Relaxed surfaces of Zn2SrLi2Si2 (R-3m)

Miller indices refer to the conventional cell with roughly a = 4.2 Å, c = 24.5 Å. A slab's termination, or an adsorbate's site, needn't be the most stable one. Unless it was free, the lattice is the bulk crystal's, which may come from another functional.

A (0001) slab (4 Li, 4 Si, 2 Sr and 4 Zn atoms), relaxed in r2SCAN:
14
Lattice="4.3171 0 0 -2.1586 3.7387 0 0 0 29.8852" pbc="T T F"
Li 0 2.492 7.531
Zn 0 0 8.014
Si 2.159 1.246 8.482
Sr 0 0 10.962
Si 0 2.492 13.122
Li 2.159 1.246 13.425
Zn 0 0 14.181
Zn 0 2.492 15.705
Li 2.159 1.246 16.461
Si 0 0 16.763
Sr 0 2.492 18.923
Si 2.159 1.246 21.403
Zn 0 2.492 21.871
Li 0 0 22.355

A (10-11) slab (8 Li, 8 Si, 4 Sr and 8 Zn atoms), relaxed in r2SCAN:
28
Lattice="4.3171 0 0 -2.1586 8.1057 0 0 0 29.7111" pbc="T T F"
Li 2.159 4.222 7.541
Si 0 5.602 8.496
Zn 0 3.266 9.014
Sr 2.159 7.934 9.129
Si 2.159 2.21 9.935
Zn 2.159 4.869 9.987
Li 0 5.76 11.022
Li 0 2.513 11.351
Si 2.159 6.275 12.202
Zn 2.159 3.714 12.438
Sr 2.159 0.511 12.996
Zn 0 5.447 13.579
Si 0 2.882 13.806
Li 2.159 6.405 14.717
Li 2.159 3.425 14.994
Si 0 6.948 15.905
Zn 0 4.384 16.132
Sr 0 1.213 16.715
Zn 2.159 6.116 17.274
Si 2.159 3.555 17.509
Li 0 7.317 18.36
Li 0 4.071 18.689
Zn 2.159 4.961 19.725
Si 2.159 7.62 19.776
Sr 2.159 1.896 20.582
Zn 0 6.565 20.697
Si 0 4.228 21.215
Li 2.159 5.608 22.17

A (01-12) slab (16 Li, 16 Si, 8 Sr and 16 Zn atoms), relaxed in r2SCAN:
56
Lattice="8.3882 0 0 0 8.6342 0 0 0 29.6795" pbc="T T F"
Sr 8.329 0 8.038
Li 4.468 2.234 8.033
Li 4.468 6.4 8.033
Zn 3.07 0 8.82
Li 0.251 4.317 8.789
Zn 2.986 4.317 9.171
Si 5.443 0 9.41
Si 1.771 2.133 9.364
Si 1.771 6.501 9.364
Si 5.453 4.317 9.454
Zn 4.175 2.127 10.505
Zn 4.175 6.507 10.505
Li 1.77 0 10.934
Sr 7.257 2.192 11.207
Sr 7.257 6.442 11.207
Li 4.7 0 11.85
Li 4.366 4.317 11.795
Zn 1.968 2.335 12.084
Zn 1.968 6.299 12.084
Si 0.651 4.317 12.925
Si 0.538 0 13.057
Si 4.365 2.143 13.077
Si 4.365 6.491 13.077
Zn 2.994 0 13.864
Zn 3.011 4.317 13.998
Li 0.593 2.203 14.282
Li 0.593 6.431 14.282
Sr 6.177 4.317 14.805
Sr 6.155 0 14.874
Li 3.352 2.114 15.398
Li 3.352 6.52 15.398
Zn 0.934 0 15.681
Zn 0.951 4.317 15.816
Si 7.967 2.174 16.603
Si 3.406 4.317 16.622
Si 7.967 6.46 16.603
Si 3.294 0 16.755
Zn 1.977 1.982 17.595
Zn 1.977 6.652 17.595
Li 7.632 4.317 17.83
Li 7.967 0 17.884
Sr 5.076 2.125 18.472
Sr 5.076 6.509 18.472
Li 2.174 4.317 18.746
Zn 8.158 2.19 19.175
Zn 8.158 6.444 19.175
Si 6.879 0 20.225
Si 2.174 2.184 20.316
Si 6.889 4.317 20.269
Si 2.174 6.45 20.316
Zn 0.959 0 20.508
Li 3.693 0 20.89
Zn 0.874 4.317 20.86
Li 7.865 2.083 21.646
Sr 4.004 4.317 21.642
Li 7.865 6.551 21.646

A (01-15) slab (8 Li, 8 Si, 4 Sr and 8 Zn atoms), relaxed in r2SCAN with the first 12 atoms held:
28
Lattice="4.3171 0 0 2.1586 10.1477 0 0 0 26.1777" pbc="T T F"
Si 2.159 8.812 10.988
Li 4.317 2.826 11.069
Sr 2.159 5.556 11.613
Si 2.159 2.3 12.238
Li 4.317 8.286 12.158
Zn 4.317 0.705 12.576
Zn 2.159 8.112 13.602
Si 4.317 6.516 13.939
Li 2.159 0.531 14.019
Sr 4.317 3.26 14.564
Li 2.159 5.99 15.109
Si 4.317 0.005 15.189
Li 2.159 4.068 7.546
Si 2.159 1.071 8.032
Zn 4.317 2.404 8.084
Sr 4.317 7.789 8.791
Li 4.317 0.096 8.904
Si 4.317 4.596 9.188
Zn 2.159 2.968 9.786
Zn 2.159 0.306 10.602
Zn 4.317 8.51 15.576
Zn 4.317 5.848 16.392
Si 2.159 4.221 16.99
Li 2.159 8.721 17.273
Sr 2.159 1.028 17.387
Zn 2.159 6.413 18.093
Si 4.317 7.746 18.146
Li 4.317 4.748 18.632
